Relaxed structures: amorphous Ge38Sb19Se43

A learned potential made each cell by melting and quenching, and DFT then relaxed it at 0 K.

A cell of the glass, with its volume free (Ge37Sb18Se42), relaxed in r2SCAN+rVV10:
97
Lattice="13.908 0 0 0 13.908 0 0 0 13.908" pbc="T T T"
Ge 9.364 0.593 0.077
Ge 6.959 1.019 0.143
Ge 4.328 9.85 0.131
Sb 0.634 9.165 0.237
Se 10.759 4.221 0.3
Ge 6.765 3.381 0.717
Ge 10.68 8.052 1.108
Ge 8.196 7.989 1.249
Ge 9.419 11.28 1.152
Se 0.891 3.035 1.484
Se 3.537 13.743 1.494
Se 11.581 10.217 1.585
Se 4.475 3.664 1.654
Sb 6.049 12.852 1.694
Ge 8.787 4.526 1.838
Ge 12.867 1.631 1.913
Se 13.615 13.276 1.903
Ge 7.389 10.135 2.132
Se 9.599 13.416 2.242
Se 12.095 6.73 2.498
Sb 4.529 7.074 2.717
Sb 4.175 9.925 2.794
Ge 1.418 10.478 2.755
Ge 3.996 1.683 2.923
Ge 7.26 6.388 2.909
Se 8.827 2.874 3.645
Sb 1.341 13.105 3.894
Sb 0.623 3.951 3.984
Se 12.393 2.412 4.119
Se 5.998 1.058 4.173
Ge 6.605 3.9 4.228
Sb 11.791 8.407 4.462
Se 8.012 10.019 4.464
Ge 2.128 1.769 4.558
Se 0.639 9.109 4.721
Sb 8.701 7.537 4.909
Se 11.122 12.549 5.233
Ge 4.581 6.858 5.398
Se 12.525 6.2 5.588
Ge 9.766 4.335 5.742
Se 4.366 11.899 5.902
Ge 13.427 12.748 5.862
Se 3.161 5.07 6.074
Ge 4.984 0.262 6.19
Ge 6.767 6.591 6.595
Se 3.143 1.622 6.74
Se 7.3 4.22 6.654
Ge 0.129 10.478 6.744
Se 10.337 2.184 6.789
Se 3.81 8.527 6.949
Ge 10.392 11.638 7.299
Ge 1.949 6.815 7.358
Se 8.136 10.93 7.539
Se 13.666 0.521 7.599
Se 11.864 9.677 7.612
Se 6.784 0.749 7.667
Se 0.02 4.13 7.693
Ge 3.323 11.588 8.046
Sb 12.859 6.464 8.125
Se 10.431 5.389 8.469
Ge 1.655 9.719 8.636
Ge 11.414 3.09 8.731
Ge 1.571 13.314 8.705
Ge 7.103 12.631 8.899
Se 10.87 13.229 9.041
Sb 6.737 6.521 9.301
Sb 9.088 8.213 9.637
Se 5.113 11.61 9.704
Ge 0.783 3.018 9.82
Ge 2.694 6.402 9.759
Se 0.527 11.515 10.089
Se 3.145 4.025 10.206
Se 2.762 0.642 10.334
Sb 4.624 8.182 10.301
Ge 11.964 10.894 10.403
Ge 8.916 13.324 10.504
Sb 6.585 2.646 10.579
Se 9.107 1.831 10.829
Ge 0.933 6.871 11.482
Se 8.105 9.787 11.486
Sb 9.373 6.148 11.591
Sb 12.693 0.997 11.682
Se 13.773 4.618 11.674
Ge 13.144 8.797 11.77
Se 5.73 0.674 12.017
Se 6.503 4.428 12.477
Se 12.125 12.43 12.593
Sb 1.578 0.798 12.666
Sb 2.184 3.766 12.778
Ge 7.618 7.789 12.808
Ge 9.672 12.419 12.757
Se 11.565 7.195 12.859
Se 2.347 10.679 12.926
Sb 4.965 7.373 13.092
Se 5.862 11.552 13.317
Se 1.847 6.841 13.728
Ge 11.373 1.99 13.889

A cell of the glass, with its volume free (Ge39Sb20Se44), relaxed in r2SCAN+rVV10:
103
Lattice="14.1686 0 0 0 14.1686 0 0 0 14.1686" pbc="T T T"
Sb 4.403 5.569 0.212
Se 12.032 7.283 0.458
Ge 5.462 9.673 0.464
Se 8.39 7.503 0.589
Se 2.707 3.812 1.079
Sb 7.298 1.72 1.173
Sb 1.187 7.481 1.156
Se 7.742 13.222 1.332
Ge 3.855 11.486 1.396
Ge 0.756 12.176 1.438
Se 10.816 10.79 1.523
Ge 10.173 6.584 1.836
Se 9.853 4.226 2.02
Se 11.178 0.135 2.07
Se 3.577 7.247 2.096
Ge 6.738 8.243 2.151
Ge 12.081 8.915 2.19
Se 4.816 1.101 2.316
Ge 12.535 12.316 2.38
Se 0.189 9.409 2.767
Ge 5.968 12.116 2.766
Sb 0.733 1.617 2.94
Se 6.16 4.409 2.853
Se 13.387 4.98 3.087
Ge 3.892 3.31 3.243
Se 1.447 13.361 3.535
Se 7.432 10.216 3.627
Ge 12.339 1.392 3.696
Ge 11.488 3.687 3.67
Se 10.737 7.755 3.819
Ge 7.007 6.512 4.016
Se 3.708 10.479 4.538
Se 7.771 1.124 4.725
Ge 7.738 3.838 4.793
Ge 5.902 13.623 4.861
Sb 12.135 11.804 5.016
Ge 0.197 4.883 5.256
Se 1.391 6.934 5.317
Se 5.048 7.061 5.331
Sb 1.659 2.66 5.514
Se 3.931 0.535 5.704
Ge 12.203 0.204 5.83
Sb 5.806 9.463 5.847
Se 10.583 4.114 5.854
Ge 14.116 10.648 6.469
Ge 2.392 10.922 6.493
Se 8.418 7.645 6.827
Se 6.243 4.011 6.911
Ge 12.572 4.905 6.941
Ge 14.017 1.356 7.004
Ge 0.061 8.132 6.963
Se 6.896 12.704 7.047
Ge 8.15 0.701 7.141
Se 12.055 7.205 7.194
Se 9.999 10.656 7.157
Ge 2.979 13.146 7.283
Ge 10.549 0.395 7.651
Ge 7.264 5.932 8.097
Sb 3.59 9.111 8.14
Sb 2.601 5.004 8.414
Ge 13.068 3.061 8.519
Ge 13.505 11.904 8.56
Ge 11.016 12.324 8.609
Ge 5.048 13.173 8.612
Ge 7.109 2.375 8.798
Sb 1.009 14.046 8.889
Sb 8.947 9.153 8.99
Se 9.307 5.184 9.099
Sb 1.428 7.563 9.248
Se 5.008 1.237 9.398
Ge 5.601 7.036 9.671
Sb 10.952 2.175 9.842
Ge 0.64 4.022 9.982
Se 11.272 8.498 10.104
Se 5.803 11.635 10.301
Se 4.366 4.953 10.418
Sb 14.121 10.228 10.544
Ge 3.799 10.346 10.501
Sb 9.473 12.106 10.808
Sb 12.726 0.277 11.073
Se 13.584 5.754 11.066
Se 2.014 11.787 11.122
Sb 8.215 4.698 11.408
Se 1.837 2.654 11.555
Se 7.1 7.076 11.585
Ge 7.552 0.663 11.682
Ge 11.919 4.072 11.909
Ge 2.785 6.123 12.137
Sb 10.574 9.776 12.282
Sb 4.068 8.531 12.549
Se 10.23 5.592 12.723
Ge 14.133 1.747 12.784
Se 12.892 10.932 12.753
Sb 10.87 13.453 12.995
Se 6.057 2.234 13.097
Se 9.393 1.492 13.155
Se 7.304 10.486 13.242
Ge 6.773 12.82 13.24
Se 1.704 9.19 13.417
Se 4.373 12.878 13.572
Se 1.122 0.041 13.977
Se 12.965 3.374 14.021
Ge 3.647 1.274 14.132

A cell of the glass, with its volume free (Ge37Sb18Se42), relaxed in r2SCAN+rVV10:
97
Lattice="13.9501 0 0 0 13.9501 0 0 0 13.9501" pbc="T T T"
Sb 6.335 13.053 0.089
Se 5.6 2.634 0.214
Ge 3.461 6.014 0.367
Ge 9.159 10.103 0.351
Se 9.494 1.971 0.606
Se 13.793 1.702 0.698
Se 0.921 5.968 0.684
Se 0.788 11.935 0.825
Sb 11.638 9.421 0.917
Sb 3.135 13.192 0.98
Ge 2.236 1.813 1.106
Se 3.364 9.166 1.149
Se 6.63 7.157 1.553
Sb 9.952 4.284 1.718
Ge 13.054 13.552 1.91
Ge 7.895 9.176 2.325
Ge 0.522 7.789 2.437
Ge 1.586 10.199 2.548
Ge 9.135 1.144 2.78
Se 6.07 10.491 2.984
Se 4.241 4.523 3.059
Se 9.558 12.821 3.192
Se 12.487 6.777 3.437
Ge 11.361 8.869 3.474
Ge 1.918 2.033 3.604
Se 7.061 1.985 3.594
Ge 6.21 5.803 3.607
Ge 8.076 4.146 3.699
Se 0.602 4.074 3.822
Se 0.415 0.182 4.002
Se 10.971 2.177 4.065
Se 4.492 13.553 4.095
Se 9.136 8.565 4.27
Se 2.057 7.597 4.38
Ge 2.486 5.32 4.562
Se 12.554 10.609 4.623
Ge 10.978 13.775 5.108
Sb 2.509 12.178 5.235
Se 5.805 7.302 5.313
Sb 6.414 11.677 5.336
Sb 3.939 1.899 5.458
Ge 9.597 3.674 5.616
Se 10.836 5.601 6.144
Se 4.324 10.406 6.077
Se 8.738 0.378 6.306
Se 13.094 2.175 6.657
Se 2.921 4.54 6.781
Sb 13.189 4.709 6.891
Ge 12.257 10.4 7.038
Ge 5.629 5.655 7.204
Sb 2.386 0.268 7.333
Ge 8.313 10.448 7.452
Se 10.379 9.025 7.577
Ge 9.47 2.301 7.677
Ge 9.377 12.673 7.947
Ge 2.024 6.689 8.127
Se 0.285 9.594 8.131
Sb 12.037 12.793 8.248
Se 7.156 2.7 8.337
Se 4.411 7.484 8.415
Sb 4.875 13.319 8.521
Se 7.829 6.583 8.731
Ge 1.174 11.868 8.745
Ge 11.899 1.848 8.893
Sb 3.662 10.787 9.166
Se 12.677 4.345 9.553
Se 7.377 10.306 9.684
Ge 7.567 4.494 9.813
Se 8.57 13.806 9.889
Ge 10.837 5.977 10.244
Se 0.738 1.519 10.471
Ge 5.941 7.327 10.462
Sb 11.511 10.99 10.463
Ge 1.586 5.609 10.636
Sb 3.133 3.002 10.74
Ge 4.413 0.648 10.858
Ge 8.965 11.702 10.957
Se 5.638 4.846 11.119
Ge 0.809 13.058 11.057
Se 9.428 4.123 11.251
Se 11.382 1.179 11.777
Ge 3.798 11.059 11.772
Se 3.337 7.073 11.91
Sb 6.646 1.285 12.149
Ge 13.278 2.674 12.258
Se 9.112 8.772 12.268
Ge 2.927 13.234 12.288
Ge 0.21 6.86 12.357
Se 0.243 9.28 12.499
Sb 12.456 12.867 12.48
Se 11.889 5.892 12.628
Se 5.958 10.814 12.725
Ge 2.582 9.24 12.845
Ge 3.407 3.474 13.496
Sb 9.096 12.608 13.497
Sb 8.184 5.601 13.816
Ge 10.299 7.331 13.791

A cell of the glass, with its volume free (Ge39Sb20Se44), relaxed in r2SCAN+rVV10:
103
Lattice="14.2088 0 0 0 14.2088 0 0 0 14.2088" pbc="T T T"
Sb 12.887 2.044 0.033
Ge 9.814 5.684 0.212
Ge 7.416 12.174 0.313
Se 4.587 11.245 0.54
Sb 13.928 13.691 0.732
Sb 0.24 7.191 0.963
Se 4.684 1.639 1.056
Ge 11.171 10.06 1.245
Ge 6.984 0.485 1.272
Ge 0.92 3.133 1.277
Ge 9.332 3.561 1.378
Ge 4.911 8.945 1.385
Ge 11.602 12.509 1.352
Se 7.265 8.479 1.599
Se 6.165 4.943 1.744
Se 10.966 7.015 1.819
Se 11.064 1.952 1.985
Ge 3.899 3.777 2.4
Se 13.255 9.728 2.492
Se 13.528 4.419 2.733
Se 2.094 6.825 2.804
Sb 9.209 10.883 2.964
Se 2.084 10.645 3.395
Sb 7.88 3.942 3.57
Ge 4.361 9.967 3.596
Sb 5.989 12.134 3.597
Se 10.863 12.847 3.611
Ge 9.392 6.77 3.708
Sb 7.928 0.983 3.825
Ge 1.852 2.058 3.793
Sb 3.473 13.996 3.948
Se 13.908 0.901 4.234
Ge 12.13 2.78 4.244
Ge 0.767 5.506 4.346
Se 4.868 3.644 4.741
Ge 12.528 9.22 4.762
Ge 5.484 1.255 4.926
Sb 9.846 9.104 5.085
Se 11.031 5.66 5.358
Ge 13.145 6.899 5.431
Se 4.516 8.334 5.448
Ge 1.782 11.084 5.701
Sb 2.214 3.749 5.898
Ge 6.823 11.484 5.925
Ge 7.071 8.935 6.329
Se 2.836 13.183 6.358
Se 7.19 6.436 6.476
Sb 13.474 11.134 6.467
Se 11.317 0.865 6.577
Ge 13.8 0.818 6.81
Sb 9.172 12.226 6.778
Se 13.904 3.417 7.047
Ge 3.409 9.807 7.029
Ge 8.231 0.588 7.076
Se 5.751 0.69 7.229
Se 8.91 3.768 7.254
Ge 9.538 6.192 7.548
Ge 13.634 7.233 7.816
Sb 5.137 11.647 7.923
Se 1.793 6.419 8.106
Se 5.399 3.93 8.182
Sb 10.954 2.534 8.535
Ge 14.079 9.55 8.586
Ge 5.828 6.496 8.733
Se 6.708 9.405 8.706
Se 2.464 1.814 8.876
Se 10.807 9.421 8.869
Sb 2.39 8.75 9.241
Se 12.471 5.732 9.254
Ge 0.595 3.277 9.367
Ge 7.576 3.541 9.389
Sb 8.94 11.182 9.462
Sb 8.916 0.893 9.814
Se 10.868 13.139 9.868
Ge 4.135 3.053 10.024
Se 7.698 5.845 10.267
Ge 12.549 10.473 10.345
Se 13.207 1.852 10.474
Ge 0.921 5.603 10.467
Ge 0.637 14.129 10.831
Sb 10.74 7.151 10.911
Se 3.547 5.179 11.038
Se 5.486 1.493 11.216
Se 3.077 12.026 11.223
Se 5.02 8.639 11.919
Ge 11.283 0.034 12.14
Se 12.724 8.499 12.055
Se 6.812 12.315 12.064
Se 8.827 8.867 12.372
Ge 4.879 10.966 12.388
Se 13.354 12.732 12.537
Se 1.75 1.341 12.552
Se 11.21 5.091 12.627
Sb 3.902 14.147 12.699
Ge 10.919 10.136 12.932
Se 0.9 5.074 13.56
Ge 3.375 5.064 13.574
Sb 7.536 6.966 13.664
Ge 5.898 3.448 13.836
Ge 3.707 7.685 13.758
Se 1.656 8.915 13.83
Se 8.166 2.152 13.981
Se 9.815 13.269 13.996

A cell of the glass, with its volume free (Ge37Sb18Se42), relaxed in r2SCAN+rVV10:
97
Lattice="13.8233 0 0 0 13.8233 0 0 0 13.8233" pbc="T T T"
Se 11.411 8.876 0.291
Se 9.879 5.38 0.436
Se 6.588 3.072 0.459
Ge 12.511 3.06 0.611
Ge 9.47 10.414 0.579
Se 13.312 0.705 0.835
Ge 13.439 10.04 1.051
Sb 3.732 10.517 1.117
Se 0.939 8.056 1.323
Se 0.824 4.373 1.534
Se 4.388 6.19 1.456
Se 3.706 0.281 1.553
Ge 3.232 3.656 1.679
Ge 8.399 3.981 1.85
Se 7.286 12.966 1.789
Sb 8.01 7.529 2.001
Sb 11.485 13.228 2.176
Se 9.488 1.935 2.623
Ge 1.578 13.447 2.684
Ge 8.482 11.016 2.913
Se 6.639 9.453 3.149
Se 12.814 11.079 3.1
Sb 10.653 8.138 3.152
Ge 5.406 13.681 3.165
Se 11.334 5.595 3.548
Sb 13.229 2.58 3.907
Sb 7.262 5.453 3.92
Se 5.742 1.992 4.145
Se 1.869 1.707 4.25
Sb 0.244 8.128 4.336
Ge 2.544 11.743 4.382
Sb 2.962 9.1 4.646
Se 3.429 5.184 4.886
Se 4.952 12.113 4.873
Ge 9.726 2.424 4.977
Ge 8.713 12.591 5.051
Ge 9.652 4.919 5.152
Ge 1.339 6.028 5.57
Se 11.16 12.641 5.589
Ge 11.732 1.15 5.665
Se 9.726 8.336 5.729
Ge 7.445 7.382 6.057
Sb 13.27 4.325 6.211
Se 0.972 12.505 6.153
Ge 6.189 1.535 6.447
Ge 8.738 10.514 6.519
Se 13.005 9.239 6.559
Ge 2.168 0.96 6.658
Se 8.526 1.151 6.695
Se 6.451 9.539 6.82
Ge 3.677 3.91 7.047
Se 6.133 3.756 7.251
Se 2.908 9.149 7.297
Ge 10.72 5.67 7.37
Ge 1.942 6.932 7.781
Sb 4.614 13.572 7.793
Ge 0.8 10.764 8.021
Ge 12.178 1.704 8.073
Sb 0.771 2.781 8.239
Se 8.291 6.452 8.23
Ge 12 7.895 8.445
Se 10.412 3.407 8.727
Se 3.706 5.719 8.745
Ge 12.015 11.489 8.722
Ge 9.667 10.516 8.769
Ge 6.055 11.536 9.162
Ge 5.903 8.942 9.304
Se 0.196 6.873 9.429
Se 8.309 12.388 9.483
Se 11.306 0.008 9.566
Ge 8.405 8.513 9.601
Se 1.172 13.454 9.719
Sb 4.483 1.79 9.868
Se 7.516 4.664 10.863
Se 6.66 0.901 10.974
Se 4.265 11.52 10.972
Ge 11.096 3.738 11.096
Se 12.35 10.795 11.11
Se 9.978 7.718 11.287
Sb 1.007 9.848 11.254
Ge 13.096 13.453 11.405
Sb 2.989 13.781 11.514
Sb 13.469 2.841 11.782
Ge 9.52 5.482 11.879
Se 3.019 7.432 11.882
Ge 7.687 2.669 12.124
Se 9.942 1.967 12.319
Sb 7.65 10.271 12.364
Ge 0.552 7.499 12.647
Se 6.428 7.994 12.649
Ge 1.282 4.835 12.877
Se 3.342 3.198 13.008
Ge 5.113 5.054 13.081
Sb 5.665 12.117 13.412
Sb 1.373 11.581 13.517
Se 10.442 12.496 13.722
Ge 4.267 8.16 13.76

A cell of the glass, with its volume free (Ge39Sb20Se44), relaxed in r2SCAN+rVV10:
103
Lattice="14.383 0 0 0 14.383 0 0 0 14.383" pbc="T T T"
Ge 0.168 6.849 0.106
Se 8.971 2.974 0.214
Ge 1.849 10.553 0.192
Se 12.696 10.619 0.257
Se 12.368 3.553 0.391
Se 9.511 8.771 0.44
Se 1.316 12.847 0.742
Ge 12.339 5.977 0.756
Se 7.005 11.249 0.819
Ge 4.844 12.616 0.847
Ge 2.454 6.266 0.859
Sb 3.897 1.981 0.986
Sb 11.264 14.007 1.88
Sb 1.258 1.666 2.201
Se 5.527 8.209 2.198
Ge 8.146 2.202 2.346
Ge 11.081 9.149 2.383
Ge 8.527 14.085 2.384
Se 10.279 11.677 2.734
Sb 1.896 10.017 2.829
Ge 5.691 2.748 2.861
Ge 12.673 3.555 3.085
Se 0.711 4.044 3.115
Se 3.968 11.593 3.078
Sb 3.184 7.469 3.153
Sb 11.804 6.258 3.342
Ge 6.152 10.267 3.609
Se 8.987 8.803 3.946
Se 5.087 4.838 4.017
Sb 12.983 0.611 4.059
Se 14.028 7.396 4.102
Se 14.173 12.561 4.139
Se 8.94 3.438 4.303
Se 5.537 1.071 4.57
Ge 9.65 10.805 4.94
Ge 8.828 14.103 4.871
Sb 6.844 6.758 5.742
Sb 4.864 8.897 5.727
Ge 11.101 14.308 5.847
Sb 7.682 1.878 5.994
Ge 0.071 5.956 5.992
Se 7.964 12.11 5.982
Sb 12.766 3.855 6.138
Ge 0.916 12.995 6.132
Se 1.453 0.927 6.327
Se 11.513 10.257 6.268
Sb 4.357 3.752 6.392
Sb 10.349 5.534 6.4
Se 3.107 11.934 6.388
Ge 2.2 9.329 6.518
Sb 2.62 6.023 6.832
Ge 11.847 12.397 7.244
Se 8.005 8.634 7.417
Se 10.74 1.582 7.568
Ge 6.159 5.306 7.902
Se 14.039 7.387 7.961
Se 14.126 12.127 7.968
Ge 11.876 6.511 8.338
Ge 5.672 9.073 8.278
Ge 1.58 0.982 8.716
Ge 13.763 3.69 8.674
Sb 8.699 4.584 8.702
Ge 3.418 11.599 8.843
Se 2.452 9.442 9.002
Se 5.745 11.379 9.122
Se 7.476 0.05 9.165
Se 3.212 2.7 9.162
Ge 9.867 0.193 9.304
Ge 8.733 7.23 9.281
Sb 1.735 4.898 9.364
Se 10.789 12.407 9.388
Se 13.858 1.528 9.642
Se 10.886 8.284 9.612
Se 12.016 4.666 9.976
Sb 5.074 6.876 9.966
Ge 2.214 13.414 10.139
Se 0.458 12.22 11.228
Ge 7.644 1.138 11.274
Se 10.022 1.36 11.363
Se 6.442 3.138 11.418
Sb 7.383 7.977 11.387
Se 13.843 9.152 11.353
Ge 12.401 7.128 11.575
Se 2.968 0.248 12.084
Se 0.285 5.796 12.348
Ge 1.432 3.571 12.403
Sb 8.688 5.605 12.462
Ge 4.684 5.539 12.617
Sb 7.744 11.933 12.743
Ge 10.897 10.189 12.986
Ge 0.924 13.734 12.978
Se 6.654 14.275 13.037
Se 13.35 0.626 13.201
Se 3.473 7.566 13.383
Se 10.115 12.532 13.39
Se 3.968 10.948 13.52
Ge 10.706 7.033 13.577
Ge 14.334 9.205 13.646
Ge 6.567 3.058 13.978
Ge 3.179 4.184 14.09
Ge 5.628 9.033 14.142
Ge 0.125 2.485 14.232
Se 6.643 5.621 14.189
